Relaxed structures: Fddd Sc2Se3(001) on Pnma Ca3AsN(100)

3 cells of Sc2Se3(001) on 2 of Ca3AsN(100), with [110] along [001]; the film is strained by +1.0% and +0.7% in the plane and −0.3% along its normal. The learned potential PET-MAD placed the film on the substrate, for up to three pairs of terminations. DFT then relaxed up to 6 Å on each side of the interface, with the rest of the substrate held and the rest of the film rigid, and the same atoms of each slab alone.

The interface (28 As, 84 Ca, 28 N, 48 Sc and 72 Se atoms), relaxed in r2SCAN+rVV10:
260
Lattice="6.6993 0 0 0 18.9917 0 0 0 60.48" pbc="T T F"
Ca 1.332 4.791 7.663
Ca 1.332 9.459 7.661
Ca 1.332 14.287 7.663
Ca 1.332 18.954 7.661
N 3.221 4.778 8.819
Ca 3.675 7.122 8.775
N 3.221 9.465 8.817
N 3.221 14.274 8.819
Ca 3.675 16.618 8.775
N 3.221 18.961 8.817
Ca 3.407 2.374 8.856
Ca 3.407 11.87 8.856
As 0.198 2.375 8.959
As 0.127 7.126 9.033
As 0.198 11.871 8.959
As 0.127 16.622 9.033
Ca 5.29 0.105 10.168
Ca 5.29 4.642 10.169
Ca 5.29 9.601 10.168
Ca 5.29 14.138 10.169
Ca 1.936 4.881 10.779
Ca 1.935 9.361 10.778
Ca 1.936 14.377 10.779
Ca 1.935 18.857 10.778
Ca 0.187 2.374 12.144
As 3.398 2.375 12.076
Ca 6.471 7.122 12.146
Ca 0.187 11.87 12.144
As 3.398 11.871 12.076
Ca 6.471 16.618 12.146
N 6.686 4.754 12.154
N 6.686 9.49 12.154
N 6.686 14.25 12.154
N 6.686 18.986 12.154
As 3.365 7.123 12.27
As 3.365 16.619 12.27
Ca 4.825 0.17 13.604
Ca 4.825 4.578 13.604
Ca 4.825 9.666 13.604
Ca 4.825 14.074 13.604
Ca 1.475 4.918 14.003
Ca 1.475 9.326 14.003
Ca 1.475 14.414 14.003
Ca 1.475 18.822 14.003
As 6.693 2.374 15.39
Ca 3.583 7.122 15.447
As 6.693 11.87 15.39
Ca 3.583 16.618 15.447
N 3.35 0 15.476
Ca 3.116 2.374 15.505
N 3.35 4.748 15.476
N 3.35 9.496 15.476
Ca 3.116 11.87 15.505
N 3.35 14.244 15.476
As 0.006 7.122 15.562
As 0.006 16.618 15.562
Ca 5.224 0.17 16.949
Ca 5.224 4.578 16.949
Ca 5.224 9.666 16.949
Ca 5.224 14.074 16.949
Ca 1.874 4.918 17.348
Ca 1.874 9.326 17.348
Ca 1.874 14.414 17.348
Ca 1.874 18.822 17.348
As 3.356 2.374 18.735
As 3.356 11.87 18.735
N 0 0 18.821
N 0 4.748 18.821
Ca 6.466 7.122 18.792
N 0 9.496 18.821
N 0 14.244 18.821
Ca 6.466 16.618 18.792
Ca 0.234 2.374 18.85
As 3.343 7.122 18.907
Ca 0.234 11.87 18.85
As 3.343 16.618 18.907
Ca 4.825 0.17 20.294
Ca 4.825 4.578 20.294
Ca 4.825 9.666 20.294
Ca 4.825 14.074 20.294
Ca 1.475 4.918 20.693
Ca 1.475 9.326 20.693
Ca 1.475 14.414 20.693
Ca 1.475 18.822 20.693
As 6.693 2.374 22.08
Ca 3.583 7.122 22.137
As 6.693 11.87 22.08
Ca 3.583 16.618 22.137
N 3.35 0 22.166
Ca 3.116 2.374 22.195
N 3.35 4.748 22.166
N 3.35 9.496 22.166
Ca 3.116 11.87 22.195
N 3.35 14.244 22.166
As 0.006 7.122 22.252
As 0.006 16.618 22.252
Ca 5.224 0.17 23.639
Ca 5.224 4.578 23.639
Ca 5.224 9.666 23.639
Ca 5.224 14.074 23.639
Ca 1.874 4.918 24.038
Ca 1.874 9.326 24.038
Ca 1.874 14.414 24.038
Ca 1.874 18.822 24.038
As 3.321 2.287 25.291
As 3.317 11.907 25.293
Ca 0.262 2.384 25.379
N 6.692 0.033 25.483
N 0.011 4.728 25.491
Ca 0.251 11.864 25.532
N 0.005 14.215 25.489
Ca 6.507 16.612 25.483
As 3.362 7.1 25.583
Ca 6.488 7.093 25.599
N 0.005 9.496 25.606
As 3.312 16.718 25.587
Ca 4.881 0.22 26.883
Ca 4.769 4.323 26.919
Ca 4.662 9.784 26.856
Ca 4.725 14.078 26.874
Ca 1.409 18.982 27.346
Ca 1.463 4.695 27.45
Ca 1.349 14.351 27.514
Ca 1.409 9.358 27.641
As 6.525 2.309 28.435
As 6.542 16.748 28.462
N 3.405 14.347 28.709
Ca 3.241 16.628 28.739
N 3.453 4.569 28.775
Ca 3.383 7 28.811
N 3.492 9.48 28.791
As 6.361 11.981 28.858
As 0.244 6.85 29.108
Ca 3.061 11.951 29.183
Ca 2.584 2.416 29.595
N 3.266 18.979 29.742
Ca 5.387 9.324 30.037
Ca 5.28 14.562 30.028
Ca 5.622 0.004 30.064
Ca 5.157 4.413 30.177
Sc 2.779 18.507 31.597
Sc 0.779 6.129 31.784
Se 2.748 4.238 31.948
Se 3.175 13.399 31.871
Se 4.956 16.808 31.903
Se 0.642 1.07 31.985
Se 5.029 7.266 32.008
Se 0.723 10.342 32.003
Sc 5.394 11.977 32.166
Se 6.319 4.29 33.506
Se 3.957 0.962 33.626
Se 1.75 16.79 33.659
Sc 6.238 18.351 33.749
Sc 1.786 2.556 33.818
Sc 4.011 5.661 33.825
Se 1.806 7.359 33.834
Se 4.1 10.408 33.79
Sc 1.886 11.973 33.776
Se 6.353 13.653 33.797
Sc 3.929 15.226 33.759
Sc 6.272 8.85 33.883
Se 0.657 0.907 35.643
Se 2.95 13.559 35.65
Se 5.061 16.826 35.621
Sc 2.868 18.368 35.603
Se 2.841 4.142 35.696
Sc 0.647 5.698 35.669
Se 5.148 7.224 35.699
Se 0.679 10.488 35.695
Sc 5.168 12.03 35.743
Se 4.013 0.902 37.599
Se 6.236 4.166 37.602
Sc 4.01 5.699 37.575
Se 1.78 7.233 37.599
Se 4.003 10.497 37.602
Sc 1.777 12.03 37.575
Se 6.246 13.563 37.599
Se 1.77 16.827 37.602
Sc 6.243 18.36 37.575
Sc 5.127 2.531 39.447
Sc 2.893 8.862 39.447
Sc 0.66 15.193 39.447
Se 0.648 0.929 39.478
Se 2.911 4.142 39.479
Sc 0.662 5.698 39.509
Se 5.115 7.26 39.478
Se 0.677 10.473 39.479
Sc 5.128 12.028 39.509
Se 2.881 13.591 39.478
Se 5.144 16.803 39.479
Sc 2.895 18.359 39.509
Se 4.056 0.961 41.355
Se 6.193 4.108 41.358
Sc 4.01 5.701 41.382
Se 1.823 7.291 41.355
Se 3.96 10.438 41.358
Sc 1.777 12.032 41.382
Se 6.289 13.622 41.355
Se 1.727 16.769 41.358
Sc 6.243 18.363 41.382
Se 0.611 0.944 43.335
Sc 5.125 2.535 43.31
Se 2.94 4.128 43.336
Se 5.078 7.274 43.335
Sc 2.892 8.866 43.31
Se 0.706 10.459 43.336
Se 2.845 13.605 43.335
Sc 0.659 15.196 43.31
Se 5.173 16.79 43.336
Se 4.026 0.978 45.214
Sc 1.778 2.533 45.182
Se 6.23 4.094 45.214
Sc 4.01 5.698 45.245
Se 1.793 7.308 45.214
Sc 6.245 8.864 45.182
Se 3.997 10.425 45.214
Sc 1.777 12.028 45.245
Se 6.259 13.639 45.214
Sc 4.012 15.195 45.182
Se 1.764 16.755 45.214
Sc 6.243 18.359 45.245
Se 0.654 1.001 47.09
Sc 5.125 2.535 47.117
Se 2.897 4.069 47.094
Se 5.12 7.331 47.09
Sc 2.892 8.865 47.117
Se 0.663 10.399 47.094
Se 2.887 13.662 47.09
Sc 0.659 15.196 47.117
Se 5.13 16.73 47.094
Sc 1.773 2.533 48.968
Sc 6.239 8.864 48.968
Sc 4.006 15.194 48.968
Se 3.986 1.002 49.065
Se 6.265 4.066 49.062
Se 1.753 7.333 49.065
Se 4.032 10.396 49.062
Se 6.219 13.663 49.065
Se 1.799 16.727 49.062
Se 0.643 0.907 50.865
Se 2.91 4.161 50.863
Se 5.109 7.238 50.865
Se 0.677 10.492 50.863
Se 2.876 13.568 50.865
Se 5.143 16.822 50.863
Sc 5.125 2.533 51.014
Sc 0.66 5.7 51.004
Sc 2.892 8.863 51.014
Sc 5.126 12.031 51.004
Sc 0.659 15.194 51.014
Sc 2.893 18.362 51.004
Sc 1.774 2.537 52.488
Sc 6.24 8.868 52.488
Sc 4.007 15.199 52.488
Se 3.852 1.053 52.858
Se 6.396 4.017 52.858
Se 1.619 7.383 52.858
Se 4.162 10.348 52.858
Se 6.085 13.714 52.858
Se 1.929 16.678 52.858

The strained slab of Fddd Sc2Se3(001) alone (48 Sc and 72 Se atoms), relaxed in r2SCAN+rVV10:
120
Lattice="6.6993 0 0 0 18.9917 0 0 0 34.56" pbc="T T F"
Se 0.806 0.852 6.77
Se 2.722 4.21 6.77
Se 5.272 7.182 6.77
Se 0.489 10.54 6.77
Se 3.039 13.513 6.769
Se 4.955 16.871 6.77
Sc 0.648 5.696 7.118
Sc 5.114 12.027 7.118
Sc 2.881 18.358 7.118
Sc 1.765 2.532 8.627
Sc 3.997 5.696 8.612
Sc 6.231 8.862 8.627
Sc 1.764 12.027 8.612
Sc 3.998 15.193 8.626
Sc 6.23 18.357 8.612
Se 4.005 0.982 8.757
Se 6.222 4.079 8.757
Se 1.772 7.313 8.757
Se 3.989 10.409 8.757
Se 6.238 13.643 8.757
Se 1.756 16.74 8.757
Se 0.664 0.894 10.558
Se 2.863 4.168 10.558
Se 5.13 7.224 10.558
Se 0.63 10.498 10.558
Se 2.897 13.555 10.557
Se 5.097 16.829 10.558
Sc 0.647 5.695 10.662
Sc 5.113 12.026 10.662
Sc 2.88 18.356 10.662
Se 4.001 0.899 12.532
Se 6.224 4.164 12.535
Sc 3.998 5.697 12.508
Se 1.768 7.23 12.532
Se 3.99 10.494 12.535
Sc 1.764 12.027 12.508
Se 6.234 13.56 12.532
Se 1.757 16.825 12.535
Sc 6.231 18.358 12.508
Se 0.636 0.927 14.411
Sc 5.114 2.529 14.38
Se 2.898 4.14 14.412
Sc 0.649 5.695 14.442
Se 5.102 7.257 14.411
Sc 2.881 8.859 14.38
Se 0.665 10.47 14.412
Sc 5.115 12.026 14.442
Se 2.869 13.588 14.411
Sc 0.648 15.19 14.38
Se 5.131 16.801 14.412
Sc 2.882 18.356 14.442
Se 4.044 0.958 16.288
Se 6.181 4.105 16.291
Sc 3.997 5.699 16.315
Se 1.811 7.289 16.288
Se 3.948 10.436 16.291
Sc 1.764 12.029 16.315
Se 6.277 13.619 16.288
Se 1.714 16.766 16.291
Sc 6.23 18.36 16.315
Sc 5.113 2.532 18.243
Sc 2.88 8.863 18.243
Sc 0.646 15.193 18.243
Se 0.599 0.941 18.267
Se 2.927 4.126 18.269
Se 5.065 7.272 18.267
Se 0.694 10.456 18.269
Se 2.832 13.602 18.267
Se 5.16 16.787 18.269
Se 4.014 0.975 20.147
Sc 1.766 2.531 20.115
Se 6.218 4.091 20.147
Se 1.781 7.306 20.147
Sc 6.232 8.861 20.115
Se 3.985 10.422 20.147
Se 6.247 13.636 20.147
Sc 3.999 15.192 20.115
Se 1.752 16.753 20.147
Sc 3.997 5.695 20.178
Sc 1.764 12.026 20.178
Sc 6.23 18.356 20.178
Se 0.642 0.998 22.023
Se 2.884 4.066 22.027
Se 5.108 7.329 22.023
Se 0.651 10.397 22.027
Se 2.875 13.659 22.023
Se 5.117 16.727 22.027
Sc 5.113 2.532 22.05
Sc 2.88 8.863 22.05
Sc 0.647 15.193 22.05
Sc 1.761 2.53 23.901
Sc 6.227 8.861 23.901
Sc 3.994 15.192 23.901
Se 3.974 0.999 23.998
Se 6.253 4.063 23.995
Se 1.741 7.33 23.998
Se 4.019 10.393 23.995
Se 6.207 13.66 23.998
Se 1.786 16.724 23.995
Se 0.631 0.904 25.798
Se 2.897 4.159 25.796
Se 5.097 7.235 25.798
Se 0.664 10.489 25.796
Se 2.864 13.566 25.798
Se 5.13 16.82 25.796
Sc 5.112 2.53 25.947
Sc 0.647 5.698 25.937
Sc 2.879 8.861 25.947
Sc 5.114 12.028 25.937
Sc 0.646 15.191 25.947
Sc 2.88 18.359 25.937
Sc 1.761 2.535 27.421
Sc 6.227 8.865 27.421
Sc 3.994 15.196 27.421
Se 3.84 1.05 27.791
Se 6.383 4.014 27.791
Se 1.607 7.381 27.791
Se 4.15 10.345 27.791
Se 6.073 13.711 27.791
Se 1.917 16.675 27.791

The interface (28 As, 84 Ca, 28 N, 48 Sc and 72 Se atoms), relaxed in r2SCAN+rVV10:
260
Lattice="6.6993 0 0 0 18.9917 0 0 0 60.48" pbc="T T F"
Ca 5.583 0.003 7.438
Ca 5.583 9.498 7.438
Ca 1.184 4.774 7.524
Ca 1.184 14.27 7.524
Ca 3.209 2.331 8.617
N 3.674 9.48 8.582
Ca 3.209 11.827 8.617
N 3.674 18.976 8.582
N 3.094 4.74 8.652
Ca 3.469 7.116 8.651
N 3.094 14.236 8.652
Ca 3.469 16.612 8.651
As 0.074 2.322 8.845
As 0.074 11.818 8.845
As 0.004 7.116 8.87
As 0.004 16.611 8.87
Ca 5.177 4.609 10.039
Ca 5.177 14.105 10.039
Ca 1.653 9.379 10.244
Ca 1.653 18.874 10.244
Ca 4.991 0.146 10.448
Ca 4.991 9.642 10.448
Ca 1.873 4.861 10.63
Ca 1.873 14.357 10.63
As 3.349 2.382 11.94
As 3.349 11.878 11.94
Ca 0.226 2.372 12.025
N 6.664 4.746 12.028
Ca 6.502 7.112 11.985
N 0.008 9.489 12.043
Ca 0.226 11.868 12.025
N 6.664 14.241 12.028
Ca 6.502 16.608 11.985
N 0.008 18.985 12.043
As 3.325 7.176 12.06
As 3.325 16.672 12.06
Ca 4.825 0.17 13.473
Ca 4.825 4.578 13.473
Ca 4.825 9.666 13.473
Ca 4.825 14.074 13.473
Ca 1.475 4.918 13.871
Ca 1.475 9.326 13.871
Ca 1.475 14.414 13.871
Ca 1.475 18.822 13.871
N 3.35 0 15.345
As 6.693 2.374 15.259
N 3.35 4.748 15.345
Ca 3.583 7.122 15.315
N 3.35 9.496 15.345
As 6.693 11.87 15.259
N 3.35 14.244 15.345
Ca 3.583 16.618 15.315
Ca 3.116 2.374 15.374
As 0.006 7.122 15.43
Ca 3.116 11.87 15.374
As 0.006 16.618 15.43
Ca 5.224 0.17 16.818
Ca 5.224 4.578 16.818
Ca 5.224 9.666 16.818
Ca 5.224 14.074 16.818
Ca 1.874 4.918 17.217
Ca 1.874 9.326 17.217
Ca 1.874 14.414 17.217
Ca 1.874 18.822 17.217
As 3.356 2.374 18.604
As 3.356 11.87 18.604
N 0 0 18.69
Ca 0.234 2.374 18.719
N 0 4.748 18.69
Ca 6.466 7.122 18.66
N 0 9.496 18.69
Ca 0.234 11.87 18.719
N 0 14.244 18.69
Ca 6.466 16.618 18.66
As 3.343 7.122 18.776
As 3.343 16.618 18.776
Ca 4.825 0.17 20.163
Ca 4.825 4.578 20.163
Ca 4.825 9.666 20.163
Ca 4.825 14.074 20.163
Ca 1.475 4.918 20.562
Ca 1.475 9.326 20.562
Ca 1.475 14.414 20.562
Ca 1.475 18.822 20.562
As 6.693 2.374 21.949
As 6.693 11.87 21.949
N 3.35 0 22.035
N 3.35 4.748 22.035
Ca 3.583 7.122 22.006
N 3.35 9.496 22.035
N 3.35 14.244 22.035
Ca 3.583 16.618 22.006
Ca 3.116 2.374 22.064
As 0.006 7.122 22.121
Ca 3.116 11.87 22.064
As 0.006 16.618 22.121
Ca 5.224 0.17 23.508
Ca 5.224 4.578 23.508
Ca 5.224 9.666 23.508
Ca 5.224 14.074 23.508
Ca 1.874 4.918 23.907
Ca 1.874 9.326 23.907
Ca 1.874 14.414 23.907
Ca 1.874 18.822 23.907
Ca 6.407 7.108 25.175
As 3.381 2.25 25.316
As 3.375 11.855 25.289
N 0.013 14.272 25.339
Ca 6.526 16.607 25.29
Ca 0.241 2.406 25.36
N 0.015 4.794 25.371
As 3.348 7.099 25.384
N 6.679 9.416 25.382
Ca 0.106 11.859 25.423
As 3.347 16.693 25.429
N 0.037 18.974 25.381
Ca 4.754 4.625 26.776
Ca 4.83 14.363 26.841
Ca 5.078 0.053 26.984
Ca 1.695 9.205 26.98
Ca 1.605 18.793 27.053
Ca 4.996 9.404 27.245
Ca 1.495 14.382 27.31
Ca 1.46 5.019 27.393
As 6.695 2.329 28.232
As 6.649 11.929 28.321
Ca 3.304 11.852 28.483
As 6.619 16.677 28.539
N 3.482 4.704 28.68
Ca 2.959 2.463 28.77
N 3.037 9.502 28.752
N 3.488 14.242 28.77
As 6.562 7.099 29.236
Ca 3.329 7.088 29.447
Ca 3.049 16.422 29.547
N 2.997 0.31 29.858
Ca 5.412 4.308 29.933
Ca 1.076 9.835 29.989
Ca 5.475 14.083 29.96
Ca 0.57 0.192 30.125
Sc 3.608 0.419 31.711
Se 5.934 2.037 31.987
Se 4.061 5.494 32.113
Sc 6.326 7.011 32.056
Se 6.375 11.768 32.067
Se 3.886 14.85 32.211
Se 1.842 8.491 32.272
Se 1.553 17.718 32.282
Sc 1.807 13.263 32.372
Se 2.753 2.112 33.793
Sc 0.511 0.565 33.925
Sc 4.994 3.683 33.89
Se 0.592 5.328 33.864
Se 5.148 8.508 33.921
Se 4.956 18.009 33.87
Sc 2.866 6.866 34.037
Sc 0.616 10.057 34.034
Se 2.891 11.645 34.01
Sc 5.132 13.223 34.01
Se 0.629 14.796 34.042
Sc 2.878 16.462 34.133
Sc 3.898 0.595 35.802
Se 6.099 2.114 35.805
Se 4.008 5.325 35.864
Sc 6.202 6.881 35.87
Se 1.705 8.438 35.893
Se 6.222 11.669 35.89
Se 3.958 14.75 35.902
Se 1.689 18.055 35.877
Sc 1.733 13.225 35.972
Sc 0.597 0.565 37.787
Se 2.824 2.098 37.814
Se 0.601 5.362 37.811
Sc 2.831 6.895 37.787
Se 5.057 8.428 37.814
Se 2.834 11.693 37.811
Sc 5.064 13.226 37.787
Se 0.591 14.759 37.814
Se 5.067 18.023 37.811
Sc 3.949 0.566 39.721
Se 6.197 2.122 39.692
Sc 1.714 3.732 39.66
Se 3.935 5.335 39.69
Sc 6.182 6.897 39.721
Se 1.731 8.452 39.692
Sc 3.947 10.063 39.66
Se 6.168 11.665 39.69
Sc 1.715 13.227 39.721
Se 3.964 14.783 39.692
Sc 6.18 16.394 39.66
Se 1.702 17.996 39.69
Sc 0.597 0.562 41.594
Se 2.781 2.156 41.57
Se 0.644 5.303 41.567
Sc 2.83 6.893 41.594
Se 5.014 8.487 41.57
Se 2.877 11.634 41.567
Sc 5.064 13.224 41.594
Se 0.548 14.817 41.57
Se 5.11 17.964 41.567
Se 6.226 2.135 43.549
Sc 1.713 3.729 43.522
Se 3.898 5.32 43.547
Se 1.76 8.466 43.549
Sc 3.946 10.06 43.522
Se 6.131 11.651 43.547
Se 3.993 14.797 43.549
Sc 6.179 16.39 43.522
Se 1.665 17.981 43.547
Se 2.818 2.17 45.426
Sc 5.065 3.731 45.395
Se 0.614 5.286 45.427
Se 5.051 8.5 45.426
Sc 0.599 10.061 45.395
Se 2.847 11.617 45.427
Se 0.585 14.831 45.426
Sc 2.832 16.392 45.395
Se 5.08 17.947 45.427
Sc 0.597 0.566 45.457
Sc 2.83 6.897 45.457
Sc 5.063 13.227 45.457
Se 6.183 2.195 47.306
Sc 1.713 3.729 47.33
Se 3.941 5.263 47.302
Se 1.717 8.526 47.306
Sc 3.946 10.06 47.33
Se 6.174 11.594 47.302
Se 3.95 14.856 47.306
Sc 6.179 16.39 47.33
Se 1.708 17.924 47.302
Sc 5.06 3.731 49.181
Sc 0.594 10.061 49.181
Sc 2.827 16.392 49.181
Se 2.853 2.198 49.274
Se 0.574 5.262 49.278
Se 5.086 8.529 49.274
Se 2.807 11.593 49.278
Se 0.62 14.859 49.274
Se 5.04 17.923 49.278
Se 6.197 2.103 51.075
Se 3.93 5.357 51.077
Se 1.73 8.433 51.075
Se 6.163 11.687 51.077
Se 3.963 14.764 51.075
Se 1.697 18.018 51.077
Sc 3.947 0.564 51.216
Sc 1.712 3.731 51.227
Sc 6.18 6.894 51.216
Sc 3.945 10.062 51.227
Sc 1.714 13.225 51.216
Sc 6.178 16.392 51.227
Sc 5.06 3.727 52.701
Sc 0.594 10.057 52.701
Sc 2.827 16.388 52.701
Se 2.983 2.247 53.071
Se 0.44 5.211 53.07
Se 5.216 8.578 53.071
Se 2.673 11.542 53.07
Se 0.75 14.908 53.071
Se 4.906 17.872 53.07
